Relaxed structures: Fm-3m Pb(110) on R-3c InF3(0001)

5 cells of Pb(110) on 4 of InF3(0001), with [001] along [11-20]; the film is strained by +2.4% and +0.4% in the plane and −1.8% along its normal. The learned potential PET-MAD placed the film on the substrate, for up to three pairs of terminations. DFT then relaxed up to 6 Å on each side of the interface, with the rest of the substrate held and the rest of the film rigid, and the same atoms of each slab alone.

The interface (F96In32Pb35), relaxed in r2SCAN+rVV10:
163
Lattice="-2.5413 4.4017 0 -15.2481 -8.8035 0 0 0 43.2" pbc="T T F"
F -15.198 -4.46 6.598
F -7.574 -0.059 6.598
F -9.708 -3.313 6.7
F -10.42 -0.824 6.704
F -2.084 1.088 6.7
F -2.796 3.577 6.704
F -12.957 -2.615 6.837
F -5.333 1.786 6.837
F -14.5 -6.944 6.857
F -6.876 -2.542 6.857
F -11.975 -5.168 7.014
F -4.351 -0.766 7.014
In -16.285 -6.056 7.45
In -8.661 -1.655 7.45
In -9.869 -5.178 7.548
In -2.245 -0.776 7.548
In -12.525 -7.075 7.604
In -4.901 -2.673 7.604
F -16.228 -4.487 8.951
F -8.604 -0.086 8.951
F -13.493 -5.939 9.138
F -8.502 -2.934 9.109
F -5.869 -1.537 9.138
F -11.072 -1.382 9.097
F -0.878 1.467 9.109
F -3.448 3.019 9.097
F -10.898 -4.428 9.244
F -13.74 -3.006 9.216
F -3.274 -0.027 9.244
F -6.116 1.396 9.216
In -12.685 -4.416 10.322
In -5.061 -0.015 10.322
In -7.638 -4.381 10.367
In -0.014 0.021 10.367
F -14.38 -7.372 11.57
F -11.901 -5.869 11.57
F -14.38 -4.366 11.57
F -9.297 -4.366 11.57
F -11.839 -2.97 11.57
F -6.756 -2.97 11.57
F -9.36 -1.467 11.57
F -4.277 -1.467 11.57
F -6.756 0.036 11.57
F -1.673 0.036 11.57
F -4.215 1.431 11.57
F -1.736 2.934 11.57
In -12.707 -7.336 12.805
In -10.165 -2.934 12.805
In -5.083 -2.934 12.805
In -2.541 1.467 12.805
F -13.575 -5.905 14.04
F -16.054 -4.402 14.04
F -10.971 -4.402 14.04
F -13.575 -2.898 14.04
F -8.492 -2.899 14.04
F -11.033 -1.503 14.04
F -5.951 -1.503 14.04
F -8.43 0 14.04
F -3.347 0 14.04
F -5.951 1.503 14.04
F -0.868 1.503 14.04
F -3.409 2.898 14.04
In -15.248 -5.869 15.275
In -10.165 -5.869 15.275
In -7.624 -1.467 15.275
In -2.541 -1.467 15.275
F -14.443 -7.336 16.51
F -16.922 -5.833 16.51
F -11.839 -5.833 16.51
F -14.38 -4.438 16.51
F -9.297 -4.438 16.51
F -11.901 -2.934 16.51
F -6.819 -2.934 16.51
F -9.297 -1.431 16.51
F -4.215 -1.431 16.51
F -6.756 -0.036 16.51
F -1.673 -0.036 16.51
F -4.277 1.467 16.51
In -12.707 -4.402 17.745
In -7.624 -4.402 17.745
In -5.083 0 17.745
In 0 0 17.745
F -13.512 -5.869 18.98
F -16.116 -4.366 18.98
F -11.033 -4.366 18.98
F -13.575 -2.97 18.98
F -8.492 -2.97 18.98
F -10.971 -1.467 18.98
F -5.888 -1.467 18.98
F -8.492 0.036 18.98
F -3.409 0.036 18.98
F -5.951 1.431 18.98
F -0.868 1.431 18.98
F -3.347 2.934 18.98
In -12.726 -7.338 20.232
In -10.162 -2.935 20.19
In -5.092 -2.93 20.21
In -2.525 1.463 20.206
F -11.808 -5.877 21.376
F -9.283 -4.375 21.395
F -11.842 -2.905 21.394
F -4.186 -1.512 21.425
F -6.866 -0.007 21.436
F -1.712 -0.021 21.424
F -4.202 1.445 21.421
F -14.378 -7.222 21.512
F -14.572 -4.417 21.507
F -6.762 -2.872 21.451
F -9.341 -1.522 21.475
F -1.731 2.822 21.565
In -10.125 -5.836 22.586
In -5.04 2.894 22.624
In -7.665 -1.462 22.685
In -15.314 -5.881 22.816
F -10.981 -4.324 23.722
F -13.551 -2.88 23.791
F -5.9 1.442 23.844
F -5.962 -1.429 23.867
F -3.33 -0.056 23.913
F -13.548 -5.801 23.979
F -11.114 -1.422 23.971
F -8.492 -0.04 23.962
F -15.964 -7.36 24.14
F -8.433 -2.822 24.065
F -3.549 2.895 24.071
F -16.006 -4.491 24.168
In -12.571 -4.237 25.104
In -5.093 -0.009 25.17
Pb -7.632 -4.381 25.455
Pb -1.369 -0.046 25.802
Pb -13.561 -7.573 26.127
Pb -10.626 -5.988 26.796
Pb -4.729 -2.638 26.797
Pb -16.631 -5.988 27.788
Pb -7.488 -1.236 28.015
Pb -10.338 -2.804 28.067
Pb -4.277 1.077 28.091
Pb -13.681 -4.548 28.217
Pb -7.524 -4.105 29.699
Pb -13.909 -7.601 29.769
Pb -1.494 -0.392 29.789
Pb -10.6 -5.659 29.907
Pb -4.599 -2.055 29.859
Pb -16.524 -6.133 31.531
Pb -13.475 -4.372 31.531
Pb -10.425 -2.611 31.531
Pb -7.376 -0.851 31.531
Pb -4.326 0.91 31.531
Pb -13.727 -7.452 33.236
Pb -10.678 -5.691 33.236
Pb -7.628 -3.93 33.236
Pb -4.578 -2.17 33.236
Pb -1.529 -0.409 33.236
Pb -16.531 -6.141 35.057
Pb -13.481 -4.381 35.057
Pb -10.432 -2.62 35.057
Pb -7.382 -0.859 35.057
Pb -4.332 0.902 35.057
Pb -13.738 -7.461 36.499
Pb -10.688 -5.701 36.499
Pb -7.639 -3.94 36.499
Pb -4.589 -2.179 36.499
Pb -1.54 -0.419 36.499

The strained slab of Fm-3m Pb(110) alone (Pb35), relaxed in r2SCAN+rVV10:
35
Lattice="-2.5413 4.4017 0 -15.2481 -8.8035 0 0 0 23.04" pbc="T T F"
Pb -13.775 -7.509 6.587
Pb -10.725 -5.749 6.587
Pb -7.676 -3.988 6.587
Pb -4.626 -2.227 6.587
Pb -1.577 -0.467 6.587
Pb -16.566 -6.189 7.975
Pb -13.516 -4.429 7.975
Pb -10.467 -2.668 7.975
Pb -7.417 -0.907 7.975
Pb -4.368 0.854 7.975
Pb -13.767 -7.504 9.813
Pb -10.717 -5.744 9.813
Pb -7.667 -3.983 9.813
Pb -4.618 -2.222 9.813
Pb -1.568 -0.461 9.813
Pb -16.561 -6.183 11.536
Pb -13.511 -4.423 11.536
Pb -10.461 -2.662 11.536
Pb -7.412 -0.901 11.536
Pb -4.362 0.859 11.536
Pb -13.764 -7.502 13.241
Pb -10.714 -5.742 13.241
Pb -7.664 -3.981 13.241
Pb -4.615 -2.22 13.241
Pb -1.565 -0.46 13.241
Pb -16.567 -6.192 15.063
Pb -13.517 -4.431 15.063
Pb -10.468 -2.67 15.063
Pb -7.418 -0.91 15.063
Pb -4.369 0.851 15.063
Pb -13.774 -7.512 16.505
Pb -10.725 -5.751 16.505
Pb -7.675 -3.991 16.505
Pb -4.625 -2.23 16.505
Pb -1.576 -0.469 16.505
